Relaxed surfaces of KInSe2 (I4/mcm)

Miller indices refer to the conventional cell with roughly a = 8.1 Å, c = 6.9 Å. A slab's termination, or an adsorbate's site, needn't be the most stable one. Unless it was free, the lattice is the bulk crystal's, which may come from another functional.

A (110) slab (8 In, 8 K and 16 Se atoms), relaxed in r2SCAN+rVV10 with the first 12 atoms held:
32
Lattice="6.6469 0 0 -3.0567 5.9024 0 0 0 38.2755" pbc="T T F"
In 3.323 0 16.298
Se 5.903 0.453 16.298
Se 2.54 2.498 16.298
In -1.528 2.951 16.298
Se -0.631 4.427 18.266
K 0.898 1.476 19.138
K 2.693 4.427 19.138
Se 4.221 1.476 20.009
In 3.323 0 21.977
In -1.528 2.951 21.977
Se 1.051 3.404 21.977
Se -2.312 5.45 21.977
K 2.693 4.427 8.073
Se 4.221 1.476 8.601
In 3.281 0.045 10.6
In -1.486 2.906 10.6
Se 1.051 3.448 10.621
Se -2.312 5.406 10.621
Se 4.221 1.476 12.573
K 0.898 1.476 13.458
K 2.693 4.427 13.451
Se -0.631 4.427 14.331
Se 4.221 1.476 23.945
K 0.898 1.476 24.825
K 2.693 4.427 24.817
Se -0.631 4.427 25.703
Se 5.902 0.497 27.655
Se 2.54 2.454 27.655
In 5.077 2.996 27.675
In 0.309 5.858 27.675
Se -0.631 4.427 29.674
K 0.898 1.476 30.203

A (100) slab (10 In, 10 K and 20 Se atoms), relaxed in r2SCAN+rVV10 with the first 12 atoms held:
40
Lattice="6.9086 0 0 0 8.0311 0 0 0 34.4057" pbc="T T F"
Se 0 1.392 14.579
Se 3.454 6.639 14.579
Se 3.454 2.624 15.811
Se 0 5.407 15.811
K 1.727 0 17.203
K 5.181 0 17.203
In 1.727 4.016 17.203
In 5.181 4.016 17.203
Se 0 2.624 18.595
Se 3.454 5.407 18.595
Se 3.454 1.392 19.827
Se 0 6.639 19.827
Se 3.454 2.56 7.754
Se 0 5.471 7.754
In 1.727 4.016 9.05
In 5.181 4.016 9.05
K 1.727 0 9.256
K 5.181 0 9.256
Se 0 2.608 10.458
Se 3.454 5.423 10.458
Se 3.454 1.393 11.811
Se 0 6.638 11.811
K 1.727 4.016 13.14
K 5.181 4.016 13.14
In 1.727 0 13.201
In 5.181 0 13.201
In 1.727 0 21.205
In 5.181 0 21.205
K 1.727 4.016 21.265
K 5.181 4.016 21.265
Se 0 1.393 22.595
Se 3.454 6.638 22.595
Se 3.454 2.608 23.948
Se 0 5.423 23.948
K 1.727 0 25.15
K 5.181 0 25.15
In 1.727 4.016 25.355
In 5.181 4.016 25.355
Se 0 2.56 26.651
Se 3.454 5.471 26.651
